Relaxed structures from a DFT study of Co at the (21-31) twin boundary in hcp Ru

They can include metastable forms and reference structures, such as a clean host or a free molecule. Learned potentials proposed many of the starting structures, and made any amorphous part.

A periodic cell (CoRu167, net moment 1.4 μB), relaxed in r2SCAN with the first 24 atoms held:
168
Lattice="8.6692 6.1701 0 -6.474 6.1701 0 0 0 24.8674" pbc="T T T"
Ru -2.416 6.273 0.571
Ru 2.632 6.273 0.571
Ru 7.68 6.273 0.571
Ru -1.919 2.56 0.914
Ru 3.129 2.56 0.914
Ru 1.702 8.73 0.914
Ru -0.534 4.715 1.592
Ru 4.514 4.715 1.592
Ru 3.087 10.885 1.592
Ru 0.551 2.303 1.689
Ru -0.875 8.473 1.689
Ru 4.173 8.473 1.689
Ru -2.361 2.955 23.524
Ru 2.687 2.955 23.524
Ru -3.431 5.287 23.465
Ru 1.617 5.287 23.465
Ru 6.665 5.287 23.465
Ru 1.261 9.125 23.524
Ru 0.234 3.251 24.295
Ru -1.192 9.421 24.295
Ru 3.856 9.421 24.295
Ru -5.105 6.892 24.648
Ru -0.057 6.892 24.648
Ru 4.99 6.892 24.648
Ru -3.015 4.41 2.406
Ru 2.032 4.41 2.405
Ru 0.607 10.581 2.406
Ru -4.114 6.794 2.517
Ru 0.934 6.792 2.515
Ru 5.981 6.793 2.515
Ru -0.159 0.36 3.265
Ru -1.584 6.53 3.264
Ru 3.464 6.53 3.266
Ru -1.24 2.756 3.483
Ru 3.805 2.755 3.481
Ru 2.379 8.925 3.482
Ru 1.281 2.464 4.174
Ru -0.15 8.632 4.165
Ru 4.899 8.631 4.163
Ru -4.86 4.865 4.262
Ru 0.188 4.867 4.263
Ru 5.235 4.865 4.262
Ru -2.337 4.576 5
Ru 2.713 4.575 4.998
Ru 1.285 10.746 4.999
Ru -3.403 6.973 5.143
Ru 1.642 6.975 5.144
Ru 6.691 6.97 5.141
Ru 0.547 0.511 5.862
Ru -0.881 6.68 5.866
Ru 4.165 6.671 5.869
Ru -0.528 2.931 6.028
Ru -1.957 9.102 6.028
Ru 3.092 9.101 6.027
Ru 0.571 8.791 6.741
Ru 5.624 8.79 6.738
Ru 2.006 2.621 6.753
Ru -4.128 5.042 6.885
Ru 0.919 5.036 6.885
Ru 5.969 5.038 6.889
Ru 3.436 4.745 7.643
Ru -1.603 4.755 7.634
Ru 2.025 10.934 7.641
Ru 2.39 7.146 7.764
Ru 7.438 7.149 7.761
Ru -2.655 7.156 7.781
Ru -5.189 6.861 8.482
Ru -0.142 6.852 8.481
Ru 4.907 6.851 8.479
Ru 0.202 3.112 8.615
Ru -1.243 9.254 8.605
Ru 3.821 9.272 8.602
Ru -2.297 2.804 9.282
Co 2.751 2.804 9.259
Ru 1.324 8.974 9.28
Ru -3.436 5.186 9.536
Ru 1.614 5.17 9.541
Ru 6.658 5.183 9.531
Ru -0.918 4.901 10.27
Ru 4.125 4.892 10.26
Ru -1.952 7.288 10.345
Ru 2.702 11.068 10.271
Ru -0.534 1.112 10.361
Ru 3.089 7.288 10.362
Ru 5.625 7.05 11.027
Ru -4.453 7.093 11.008
Ru 0.582 7.055 11.025
Ru 0.969 3.215 11.075
Ru -0.479 9.392 11.085
Ru 4.568 9.389 11.09
Ru 3.394 2.937 11.811
Ru -1.644 2.923 11.852
Ru 1.966 9.092 11.858
Ru -2.803 5.46 12.213
Ru 2.251 5.456 12.211
Ru 7.303 5.454 12.211
Ru -5.477 6.074 12.98
Ru -0.441 6.072 12.997
Ru 4.61 6.064 13.004
Ru 0.483 3.624 13.336
Ru -0.927 9.779 13.342
Ru 4.116 9.788 13.346
Ru -0.888 1.458 14.016
Ru -2.319 7.627 14.016
Ru 2.733 7.63 14.024
Ru -1.984 3.868 14.115
Ru 3.07 3.86 14.099
Ru 1.645 10.041 14.118
Ru 1.589 1.764 14.827
Ru 0.164 7.933 14.831
Ru 5.213 7.931 14.832
Ru 1.263 5.55 14.936
Ru -3.788 5.555 14.939
Ru 6.311 5.551 14.943
Ru -1.27 5.813 15.688
Ru 3.778 5.809 15.687
Ru 2.354 11.983 15.69
Ru -0.182 3.417 15.903
Ru -1.611 9.588 15.903
Ru 3.44 9.588 15.908
Ru -2.702 3.714 16.59
Ru 2.344 3.713 16.586
Ru 0.918 9.883 16.59
Ru -3.039 7.478 16.686
Ru 2.01 7.477 16.688
Ru 7.057 7.478 16.688
Ru 0.912 1.599 17.423
Ru -0.515 7.769 17.423
Ru 4.534 7.767 17.423
Ru -4.497 5.373 17.57
Ru 0.551 5.372 17.567
Ru 5.597 5.371 17.568
Ru -1.972 5.662 18.287
Ru 3.076 5.662 18.287
Ru 1.65 11.832 18.288
Ru -0.894 3.243 18.454
Ru 4.154 3.242 18.452
Ru 2.728 9.412 18.454
Ru -3.425 3.553 19.166
Ru 1.623 3.554 19.164
Ru 0.196 9.724 19.165
Ru -3.767 7.306 19.313
Ru 1.28 7.306 19.313
Ru 6.328 7.306 19.313
Ru 0.181 1.42 20.065
Ru -1.246 7.59 20.065
Ru 3.802 7.59 20.065
Ru -5.239 5.198 20.192
Ru -0.191 5.198 20.192
Ru 4.856 5.198 20.192
Ru -2.707 5.492 20.91
Ru 2.341 5.492 20.91
Ru 7.389 5.492 20.91
Ru -1.619 3.075 21.03
Ru 3.429 3.076 21.03
Ru 2.003 9.245 21.031
Ru 0.88 3.372 21.715
Ru -0.546 9.542 21.716
Ru 4.502 9.542 21.716
Ru -4.458 7.162 21.967
Ru 0.589 7.162 21.967
Ru 5.637 7.161 21.967
Ru -0.5 1.277 22.695
Ru -1.927 7.447 22.695
Ru 3.121 7.447 22.695
Ru -0.889 5.06 22.794
Ru 4.159 5.06 22.794
Ru 2.733 11.231 22.794

A periodic cell (CoRu167, net moment 2 μB), relaxed in r2SCAN with the first 24 atoms held:
168
Lattice="8.6692 6.1701 0 -6.474 6.1701 0 0 0 24.8674" pbc="T T T"
Ru -2.416 6.273 0.571
Ru 2.632 6.273 0.571
Ru 7.68 6.273 0.571
Ru -1.919 2.56 0.914
Ru 3.129 2.56 0.914
Ru 1.702 8.73 0.914
Ru -0.534 4.715 1.592
Ru 4.514 4.715 1.592
Ru 3.087 10.885 1.592
Ru 0.551 2.303 1.689
Ru -0.875 8.473 1.689
Ru 4.173 8.473 1.689
Ru -2.361 2.955 23.524
Ru 2.687 2.955 23.524
Ru -3.431 5.287 23.465
Ru 1.617 5.287 23.465
Ru 6.665 5.287 23.465
Ru 1.261 9.125 23.524
Ru 0.234 3.251 24.295
Ru -1.192 9.421 24.295
Ru 3.856 9.421 24.295
Ru -5.105 6.892 24.648
Ru -0.057 6.892 24.648
Ru 4.99 6.892 24.648
Ru -3.017 4.411 2.405
Ru 2.031 4.411 2.404
Ru 0.605 10.58 2.405
Ru -4.116 6.792 2.514
Ru 0.932 6.792 2.514
Ru 5.98 6.792 2.514
Ru -0.16 0.36 3.264
Ru -1.587 6.531 3.263
Ru 3.461 6.53 3.264
Ru -1.245 2.755 3.479
Ru 3.803 2.756 3.48
Ru 2.377 8.925 3.48
Ru 1.275 2.461 4.163
Ru -0.151 8.632 4.164
Ru 4.896 8.632 4.163
Ru -4.864 4.866 4.261
Ru 0.184 4.866 4.261
Ru 5.232 4.866 4.261
Ru -2.341 4.576 4.996
Ru 2.707 4.577 4.997
Ru 1.28 10.746 4.999
Ru -3.406 6.972 5.14
Ru 1.641 6.973 5.142
Ru 6.689 6.973 5.141
Ru 0.542 0.511 5.861
Ru -0.885 6.681 5.863
Ru 4.163 6.682 5.862
Ru -0.534 2.933 6.024
Ru -1.96 9.102 6.025
Ru 3.087 9.103 6.026
Ru 1.996 2.619 6.737
Ru 0.569 8.791 6.739
Ru 5.617 8.79 6.739
Ru -4.136 5.039 6.887
Ru 0.912 5.039 6.886
Ru 5.96 5.039 6.886
Ru -1.609 4.754 7.638
Ru 3.437 4.756 7.636
Ru 2.009 10.923 7.638
Ru -2.666 7.149 7.765
Ru 2.38 7.149 7.766
Ru 7.43 7.146 7.763
Ru -5.197 6.852 8.483
Ru -0.15 6.851 8.487
Ru 4.897 6.854 8.485
Ru 0.186 3.098 8.597
Ru -1.239 9.272 8.602
Ru 3.806 9.27 8.603
Ru -2.314 2.8 9.285
Ru 2.733 2.81 9.284
Ru 1.309 8.965 9.3
Ru -3.444 5.187 9.537
Ru 1.599 5.188 9.536
Ru 6.65 5.183 9.539
Ru -0.925 4.908 10.257
Ru 4.113 4.904 10.27
Ru 2.691 11.067 10.269
Ru -0.541 1.117 10.363
Ru -1.965 7.29 10.357
Ru 3.074 7.288 10.371
Ru -4.475 7.061 11.037
Ru 5.621 7.064 11.034
Ru 0.932 3.228 11.084
Ru 0.554 7.043 11.053
Ru -0.501 9.391 11.09
Ru 4.553 9.399 11.094
Ru -1.655 2.935 11.863
Ru 3.379 2.924 11.864
Ru 1.947 9.085 11.875
Ru -2.766 5.471 12.217
Ru 2.244 5.464 12.205
Ru 7.296 5.456 12.216
Ru -5.484 6.064 13.002
Ru 4.61 6.066 13.007
Co -0.456 6.004 13.097
Ru 4.135 9.779 13.347
Ru 0.54 3.565 13.364
Ru -0.923 9.782 13.352
Ru -0.888 1.453 14.03
Ru -2.305 7.612 13.995
Ru 2.731 7.63 14.027
Ru -1.955 3.877 14.116
Ru 3.086 3.87 14.119
Ru 1.658 10.044 14.122
Ru 1.6 1.755 14.832
Ru 0.166 7.928 14.832
Ru 5.218 7.932 14.838
Ru -3.774 5.55 14.944
Ru 1.275 5.532 14.932
Ru 6.315 5.551 14.948
Ru -1.253 5.809 15.697
Ru 3.786 5.818 15.695
Ru 2.364 11.983 15.697
Ru -0.174 3.416 15.916
Ru -1.603 9.594 15.916
Ru 3.447 9.589 15.913
Ru -2.696 3.71 16.593
Ru 2.351 3.718 16.594
Ru 0.923 9.874 16.587
Ru -3.031 7.481 16.686
Ru 2.019 7.478 16.696
Ru 7.064 7.476 16.693
Ru 0.919 1.598 17.43
Ru -0.502 7.767 17.424
Ru 4.54 7.768 17.429
Ru -4.489 5.372 17.571
Ru 0.559 5.373 17.575
Ru 5.605 5.369 17.571
Ru -1.965 5.663 18.284
Ru 3.08 5.663 18.292
Ru 1.656 11.831 18.291
Ru -0.888 3.241 18.458
Ru 4.16 3.241 18.457
Ru 2.732 9.411 18.454
Ru -3.42 3.554 19.168
Ru 1.629 3.553 19.167
Ru 0.202 9.723 19.169
Ru -3.761 7.305 19.313
Ru 1.285 7.306 19.318
Ru 6.333 7.305 19.318
Ru 0.185 1.42 20.067
Ru -1.242 7.59 20.066
Ru 3.807 7.59 20.068
Ru -5.235 5.198 20.194
Ru -0.188 5.197 20.193
Ru 4.861 5.197 20.195
Ru -2.703 5.492 20.913
Ru 2.345 5.491 20.913
Ru 7.392 5.492 20.912
Ru -1.616 3.076 21.033
Ru 3.432 3.075 21.033
Ru 2.006 9.246 21.033
Ru 0.882 3.371 21.718
Ru -0.544 9.541 21.717
Ru 4.504 9.542 21.717
Ru -4.456 7.162 21.969
Ru 0.592 7.161 21.969
Ru 5.639 7.161 21.968
Ru -0.499 1.277 22.697
Ru -1.925 7.447 22.697
Ru 3.123 7.447 22.698
Ru -0.887 5.06 22.796
Ru 4.16 5.06 22.796
Ru 2.734 11.231 22.796

A slab (CoRu167, net moment 10.6 μB), relaxed in r2SCAN with the first 24 atoms held:
168
Lattice="8.6692 6.1701 0 -6.474 6.1701 0 0 0 36.56" pbc="T T F"
Ru -3.426 5.297 16.71
Ru 1.621 5.297 16.71
Ru 6.669 5.297 16.71
Ru -2.357 2.965 16.772
Ru 2.691 2.965 16.772
Ru 1.265 9.135 16.772
Ru 0.242 3.263 17.549
Ru -1.184 9.433 17.549
Ru 3.864 9.433 17.549
Ru -5.107 6.9 17.895
Ru -0.059 6.9 17.895
Ru 4.989 6.9 17.895
Ru -2.416 6.271 18.692
Ru 2.632 6.271 18.692
Ru 7.679 6.271 18.692
Ru -1.924 2.556 19.03
Ru 3.123 2.556 19.03
Ru 1.697 8.726 19.03
Ru -0.541 4.71 19.712
Ru 4.506 4.71 19.712
Ru 3.08 10.88 19.712
Ru 0.541 2.297 19.809
Ru -0.885 8.467 19.809
Ru 4.162 8.467 19.809
Ru -5.607 5.982 6.496
Ru -0.559 5.981 6.496
Ru 4.488 5.981 6.496
Ru 0.576 3.576 6.623
Ru -0.85 9.746 6.623
Ru 4.197 9.746 6.623
Ru -1.929 3.941 7.255
Ru 3.119 3.941 7.255
Ru 1.693 10.111 7.256
Ru -0.891 1.531 7.42
Ru -2.317 7.701 7.42
Ru 2.73 7.701 7.42
Ru 1.646 1.752 8.11
Ru 0.22 7.922 8.11
Ru 5.268 7.922 8.11
Ru -3.785 5.565 8.198
Ru 1.263 5.565 8.198
Ru 6.311 5.565 8.198
Ru -1.262 5.818 8.943
Ru 3.785 5.819 8.943
Ru 2.359 11.988 8.943
Ru -0.165 3.411 9.081
Ru -1.591 9.581 9.081
Ru 3.457 9.581 9.081
Ru -2.7 3.725 9.815
Ru 2.348 3.725 9.815
Ru 0.921 9.895 9.815
Ru -3.04 7.486 9.978
Ru 2.008 7.486 9.978
Ru 7.055 7.486 9.978
Ru 0.909 1.616 10.702
Ru -0.517 7.786 10.702
Ru 4.53 7.786 10.702
Ru -4.491 5.386 10.828
Ru 0.557 5.386 10.828
Ru 5.604 5.386 10.828
Ru -1.967 5.671 11.558
Ru 3.081 5.671 11.558
Ru 1.655 11.841 11.558
Ru -0.89 3.26 11.707
Ru 4.158 3.26 11.707
Ru 2.732 9.431 11.707
Ru -3.419 3.568 12.402
Ru 1.629 3.568 12.402
Ru 0.202 9.738 12.402
Ru -3.765 7.316 12.571
Ru 1.283 7.316 12.571
Ru 6.331 7.316 12.571
Ru 0.184 1.429 13.315
Ru -1.242 7.599 13.315
Ru 3.806 7.599 13.315
Ru -5.232 5.205 13.444
Ru -0.184 5.205 13.444
Ru 4.863 5.205 13.444
Ru -2.7 5.504 14.168
Ru 2.348 5.504 14.168
Ru 7.395 5.504 14.168
Ru -1.617 3.084 14.281
Ru 3.431 3.084 14.281
Ru 2.004 9.254 14.281
Ru 0.882 3.382 14.972
Ru -0.545 9.552 14.972
Ru 4.503 9.552 14.972
Ru -4.456 7.173 15.224
Ru 0.592 7.173 15.223
Ru 5.639 7.173 15.223
Ru -0.496 1.285 15.957
Ru -0.884 5.07 16.049
Ru 4.163 5.07 16.049
Ru -1.922 7.455 15.956
Ru 3.125 7.455 15.956
Ru 2.737 11.24 16.049
Ru -3.024 4.407 20.519
Ru 2.024 4.407 20.52
Ru 0.597 10.577 20.518
Ru -4.125 6.786 20.628
Ru 0.923 6.786 20.631
Ru 5.97 6.785 20.627
Ru -0.17 0.355 21.377
Ru -1.595 6.526 21.378
Ru 3.453 6.525 21.377
Ru -1.253 2.749 21.593
Ru 3.794 2.748 21.593
Ru 2.368 8.918 21.593
Ru 1.265 2.454 22.278
Ru -0.16 8.624 22.279
Ru 4.887 8.624 22.277
Ru -4.869 4.861 22.371
Ru 0.177 4.86 22.369
Ru 5.226 4.862 22.369
Ru -2.346 4.566 23.112
Ru 2.7 4.566 23.113
Ru 1.276 10.736 23.11
Ru -3.41 6.969 23.26
Ru 1.637 6.968 23.261
Ru 6.685 6.969 23.261
Ru 0.539 0.504 23.981
Ru -0.885 6.671 23.984
Ru 4.159 6.674 23.982
Ru 3.083 9.097 24.149
Ru -0.54 2.928 24.151
Ru -1.964 9.094 24.152
Ru 1.989 2.623 24.858
Ru 0.566 8.791 24.86
Ru 5.61 8.795 24.86
Ru -4.139 5.029 24.992
Ru 0.916 5.033 25.012
Ru 5.96 5.031 24.991
Ru -1.617 4.744 25.733
Ru 3.439 4.742 25.731
Ru 2.011 10.909 25.731
Ru -2.684 7.147 25.863
Ru 2.37 7.142 25.875
Ru 7.41 7.142 25.862
Ru -5.204 6.845 26.581
Ru 4.891 6.847 26.578
Ru -0.164 6.852 26.59
Ru 0.175 3.083 26.746
Ru -1.248 9.254 26.747
Ru 3.798 9.252 26.75
Ru -2.336 2.774 27.477
Ru 2.71 2.776 27.466
Ru 1.284 8.944 27.485
Ru -3.428 5.177 27.616
Ru 1.605 5.167 27.586
Ru 6.669 5.182 27.609
Ru -0.901 4.926 28.357
Ru 4.156 4.911 28.351
Ru 2.712 11.097 28.357
Ru -0.513 1.124 28.452
Ru -1.958 7.289 28.454
Ru 3.109 7.28 28.464
Ru -4.475 7.047 29.143
Ru 0.556 7.064 29.137
Ru 5.615 7.057 29.137
Ru 0.935 3.257 29.297
Ru -0.491 9.484 29.309
Ru 4.572 9.462 29.299
Ru -1.607 2.932 29.943
Ru 3.44 2.943 29.923
Ru 2.013 9.114 29.932
Co 2.286 5.334 30
Ru -2.722 5.339 30.065
Ru 7.364 5.35 30.066

A slab (CoRu168, net moment 9.3 μB), relaxed in r2SCAN with the first 24 atoms held:
169
Lattice="8.6692 6.1701 0 -6.474 6.1701 0 0 0 36.56" pbc="T T F"
Ru -3.426 5.297 16.71
Ru 1.621 5.297 16.71
Ru 6.669 5.297 16.71
Ru -2.357 2.965 16.772
Ru 2.691 2.965 16.772
Ru 1.265 9.135 16.772
Ru 0.242 3.263 17.549
Ru -1.184 9.433 17.549
Ru 3.864 9.433 17.549
Ru -5.107 6.9 17.895
Ru -0.059 6.9 17.895
Ru 4.989 6.9 17.895
Ru -2.416 6.271 18.692
Ru 2.632 6.271 18.692
Ru 7.679 6.271 18.692
Ru -1.924 2.556 19.03
Ru 3.123 2.556 19.03
Ru 1.697 8.726 19.03
Ru -0.541 4.71 19.712
Ru 4.506 4.71 19.712
Ru 3.08 10.88 19.712
Ru 0.541 2.297 19.809
Ru -0.885 8.467 19.809
Ru 4.162 8.467 19.809
Co 1.992 5.722 5.88
Ru -5.61 5.985 6.489
Ru -0.542 5.995 6.485
Ru 4.483 6.013 6.452
Ru 0.57 3.592 6.594
Ru -0.861 9.749 6.616
Ru 4.198 9.752 6.619
Ru -1.923 3.94 7.248
Ru 3.097 3.92 7.231
Ru 1.696 10.103 7.26
Ru -0.899 1.522 7.422
Ru -2.313 7.694 7.42
Ru 2.722 7.686 7.373
Ru 1.645 1.763 8.1
Ru 0.212 7.931 8.115
Ru 5.26 7.916 8.1
Ru -3.785 5.567 8.196
Ru 6.326 5.558 8.21
Ru 1.242 5.56 8.258
Ru 3.792 5.824 8.932
Ru 2.358 11.987 8.941
Ru -1.273 5.817 8.951
Ru -0.167 3.416 9.082
Ru -1.588 9.586 9.085
Ru 3.461 9.589 9.094
Ru -2.699 3.726 9.811
Ru 2.35 3.722 9.821
Ru 0.93 9.891 9.817
Ru -3.041 7.489 9.975
Ru 2.009 7.494 9.98
Ru 7.054 7.483 9.975
Ru 0.909 1.618 10.694
Ru -0.518 7.79 10.696
Ru 4.53 7.785 10.697
Ru -4.491 5.385 10.824
Ru 0.556 5.384 10.834
Ru 5.603 5.385 10.824
Ru -1.968 5.672 11.557
Ru 3.082 5.671 11.554
Ru 1.655 11.842 11.558
Ru -0.888 3.261 11.703
Ru 4.158 3.262 11.706
Ru 2.734 9.431 11.708
Ru -3.417 3.568 12.4
Ru 1.628 3.568 12.405
Ru 0.204 9.74 12.402
Ru -3.767 7.316 12.57
Ru 1.284 7.316 12.57
Ru 6.329 7.316 12.57
Ru 0.183 1.429 13.314
Ru -1.243 7.601 13.315
Ru 3.806 7.599 13.315
Ru -5.232 5.206 13.444
Ru 4.863 5.206 13.443
Ru -0.187 5.207 13.451
Ru -2.701 5.504 14.166
Ru 2.347 5.505 14.168
Ru 7.394 5.505 14.167
Ru -1.618 3.085 14.28
Ru 3.432 3.085 14.282
Ru 2.005 9.255 14.282
Ru 0.882 3.381 14.971
Ru -0.544 9.553 14.971
Ru 4.504 9.553 14.971
Ru -4.456 7.173 15.221
Ru 0.592 7.174 15.222
Ru 5.639 7.173 15.223
Ru -0.496 1.286 15.954
Ru -0.885 5.069 16.048
Ru 4.163 5.069 16.048
Ru -1.922 7.455 15.955
Ru 3.126 7.455 15.955
Ru 2.738 11.24 16.048
Ru -3.024 4.407 20.518
Ru 2.024 4.407 20.519
Ru 0.597 10.577 20.518
Ru -4.125 6.786 20.627
Ru 0.923 6.786 20.627
Ru 5.97 6.786 20.627
Ru -0.17 0.356 21.377
Ru -1.595 6.525 21.377
Ru 3.452 6.526 21.378
Ru -1.253 2.749 21.593
Ru 3.794 2.749 21.593
Ru 2.368 8.919 21.593
Ru 1.266 2.454 22.278
Ru -0.16 8.624 22.278
Ru 4.888 8.624 22.278
Ru -4.869 4.862 22.37
Ru 0.179 4.862 22.37
Ru 5.226 4.862 22.37
Ru -2.346 4.566 23.112
Ru 2.702 4.566 23.112
Ru 1.276 10.736 23.112
Ru -3.411 6.968 23.261
Ru 1.637 6.968 23.261
Ru 6.684 6.968 23.261
Ru 0.539 0.504 23.982
Ru -0.888 6.674 23.982
Ru 4.16 6.674 23.982
Ru -0.539 2.925 24.153
Ru -1.965 9.095 24.153
Ru 3.083 9.095 24.153
Ru 1.99 2.623 24.86
Ru 0.563 8.793 24.86
Ru 5.611 8.793 24.86
Ru -4.138 5.031 24.992
Ru 0.91 5.031 24.992
Ru 5.958 5.031 24.992
Ru -1.613 4.742 25.731
Ru 3.435 4.742 25.731
Ru 2.008 10.912 25.731
Ru -2.683 7.146 25.862
Ru 2.365 7.146 25.862
Ru 7.413 7.146 25.862
Ru -5.206 6.845 26.582
Ru -0.158 6.845 26.582
Ru 4.889 6.845 26.582
Ru 0.179 3.086 26.747
Ru -1.247 9.256 26.747
Ru 3.801 9.256 26.747
Ru -2.333 2.772 27.48
Ru 2.715 2.772 27.48
Ru 1.288 8.942 27.48
Ru -3.43 5.179 27.616
Ru 1.618 5.179 27.616
Ru 6.666 5.179 27.616
Ru -0.904 4.925 28.359
Ru 4.144 4.925 28.359
Ru -1.947 7.284 28.45
Ru 2.718 11.095 28.359
Ru -0.52 1.114 28.45
Ru 3.101 7.284 28.45
Ru -4.483 7.059 29.142
Ru 0.564 7.058 29.142
Ru 5.612 7.058 29.142
Ru 0.95 3.299 29.303
Ru -0.476 9.469 29.303
Ru 4.572 9.469 29.303
Ru -1.595 2.935 29.938
Ru 3.453 2.935 29.938
Ru 2.026 9.105 29.938
Ru -2.725 5.342 30.064
Ru 2.322 5.341 30.064
Ru 7.37 5.342 30.064

A slab (CoRu167, net moment 10.7 μB), relaxed in r2SCAN with the first 24 atoms held:
168
Lattice="8.6692 6.1701 0 -6.474 6.1701 0 0 0 36.56" pbc="T T F"
Ru -3.426 5.297 16.71
Ru 1.621 5.297 16.71
Ru 6.669 5.297 16.71
Ru -2.357 2.965 16.772
Ru 2.691 2.965 16.772
Ru 1.265 9.135 16.772
Ru 0.242 3.263 17.549
Ru -1.184 9.433 17.549
Ru 3.864 9.433 17.549
Ru -5.107 6.9 17.895
Ru -0.059 6.9 17.895
Ru 4.989 6.9 17.895
Ru -2.416 6.271 18.692
Ru 2.632 6.271 18.692
Ru 7.679 6.271 18.692
Ru -1.924 2.556 19.03
Ru 3.123 2.556 19.03
Ru 1.697 8.726 19.03
Ru -0.541 4.71 19.712
Ru 4.506 4.71 19.712
Ru 3.08 10.88 19.712
Ru 0.541 2.297 19.809
Ru -0.885 8.467 19.809
Ru 4.162 8.467 19.809
Ru -5.607 5.982 6.496
Ru -0.559 5.982 6.496
Ru 4.489 5.982 6.496
Ru 0.576 3.576 6.623
Ru -0.85 9.746 6.623
Ru 4.197 9.746 6.623
Ru -1.929 3.941 7.256
Ru 3.119 3.941 7.255
Ru 1.693 10.111 7.256
Ru -0.891 1.531 7.42
Ru -2.317 7.701 7.42
Ru 2.73 7.701 7.42
Ru 1.646 1.752 8.11
Ru 0.22 7.922 8.11
Ru 5.268 7.922 8.11
Ru -3.785 5.565 8.198
Ru 1.263 5.565 8.198
Ru 6.311 5.565 8.198
Ru -1.262 5.819 8.943
Ru 3.785 5.819 8.943
Ru 2.359 11.989 8.943
Ru -0.165 3.411 9.081
Ru -1.591 9.581 9.081
Ru 3.457 9.581 9.081
Ru -2.7 3.725 9.815
Ru 2.348 3.725 9.815
Ru 0.921 9.895 9.815
Ru -3.04 7.486 9.978
Ru 2.008 7.486 9.978
Ru 7.056 7.486 9.978
Ru 0.909 1.616 10.702
Ru -0.517 7.786 10.702
Ru 4.53 7.786 10.702
Ru -4.491 5.386 10.828
Ru 0.557 5.386 10.828
Ru 5.604 5.386 10.828
Ru -1.967 5.671 11.558
Ru 3.081 5.671 11.558
Ru 1.655 11.841 11.558
Ru -0.89 3.261 11.707
Ru 4.158 3.26 11.707
Ru 2.732 9.431 11.707
Ru -3.419 3.568 12.402
Ru 1.629 3.568 12.402
Ru 0.202 9.738 12.402
Ru -3.765 7.316 12.571
Ru 1.283 7.316 12.571
Ru 6.331 7.316 12.571
Ru 0.184 1.429 13.315
Ru -1.242 7.599 13.315
Ru 3.806 7.599 13.315
Ru -5.232 5.205 13.444
Ru -0.184 5.205 13.444
Ru 4.863 5.205 13.444
Ru -2.7 5.505 14.168
Ru 2.348 5.504 14.168
Ru 7.395 5.504 14.168
Ru -1.617 3.084 14.281
Ru 3.431 3.084 14.281
Ru 2.004 9.254 14.281
Ru 0.881 3.382 14.972
Ru -0.545 9.553 14.972
Ru 4.503 9.552 14.972
Ru -4.456 7.173 15.224
Ru 0.592 7.173 15.223
Ru 5.639 7.173 15.223
Ru -0.496 1.285 15.956
Ru -0.884 5.07 16.049
Ru 4.163 5.07 16.049
Ru -1.922 7.455 15.956
Ru 3.125 7.455 15.956
Ru 2.737 11.24 16.049
Ru -3.025 4.407 20.517
Ru 2.024 4.407 20.519
Ru 0.597 10.577 20.518
Ru -4.125 6.785 20.629
Ru 0.922 6.785 20.627
Ru 5.971 6.785 20.626
Ru -0.169 0.356 21.379
Ru -1.596 6.526 21.376
Ru 3.452 6.525 21.378
Ru -1.254 2.749 21.593
Ru 3.794 2.748 21.593
Ru 2.369 8.919 21.593
Ru 1.265 2.454 22.277
Ru -0.16 8.624 22.277
Ru 4.888 8.623 22.279
Ru -4.869 4.862 22.369
Ru 0.178 4.861 22.369
Ru 5.226 4.862 22.37
Ru -2.346 4.565 23.111
Ru 2.7 4.565 23.111
Ru 1.276 10.736 23.112
Ru -3.411 6.971 23.264
Ru 1.636 6.969 23.261
Ru 6.684 6.968 23.261
Ru 0.538 0.503 23.981
Ru -0.889 6.673 23.984
Ru 4.162 6.677 23.981
Ru -1.961 9.092 24.15
Ru -0.535 2.925 24.154
Ru 3.083 9.095 24.152
Ru 1.992 2.622 24.878
Ru 0.564 8.795 24.86
Ru 5.61 8.793 24.859
Ru -4.137 5.032 24.991
Ru 0.908 5.032 24.99
Ru 5.956 5.03 24.991
Ru -1.613 4.743 25.732
Ru 3.44 4.743 25.725
Ru 2.007 10.91 25.728
Ru -2.682 7.142 25.868
Ru 2.361 7.145 25.864
Ru 7.412 7.145 25.86
Ru -5.206 6.842 26.59
Ru -0.163 6.847 26.58
Ru 4.888 6.839 26.587
Ru 0.172 3.082 26.746
Ru -1.251 9.261 26.744
Ru 3.8 9.252 26.746
Ru 2.71 2.786 27.442
Ru -2.334 2.769 27.48
Ru 1.29 8.947 27.477
Ru -3.43 5.175 27.613
Ru 1.618 5.184 27.592
Ru 6.666 5.178 27.619
Ru -0.897 4.923 28.356
Ru 4.139 4.925 28.352
Ru 2.723 11.099 28.356
Ru -0.528 1.115 28.452
Ru -1.94 7.298 28.472
Ru 3.108 7.282 28.451
Ru -4.496 7.056 29.14
Ru 0.569 7.054 29.139
Ru 5.618 7.058 29.149
Ru 0.971 3.321 29.308
Ru -0.451 9.449 29.278
Ru 4.571 9.465 29.302
Ru -1.599 2.938 29.936
Co 3.476 2.977 29.87
Ru 2.042 9.105 29.94
Ru -2.729 5.34 30.058
Ru 2.262 5.3 30.054
Ru 7.379 5.337 30.065
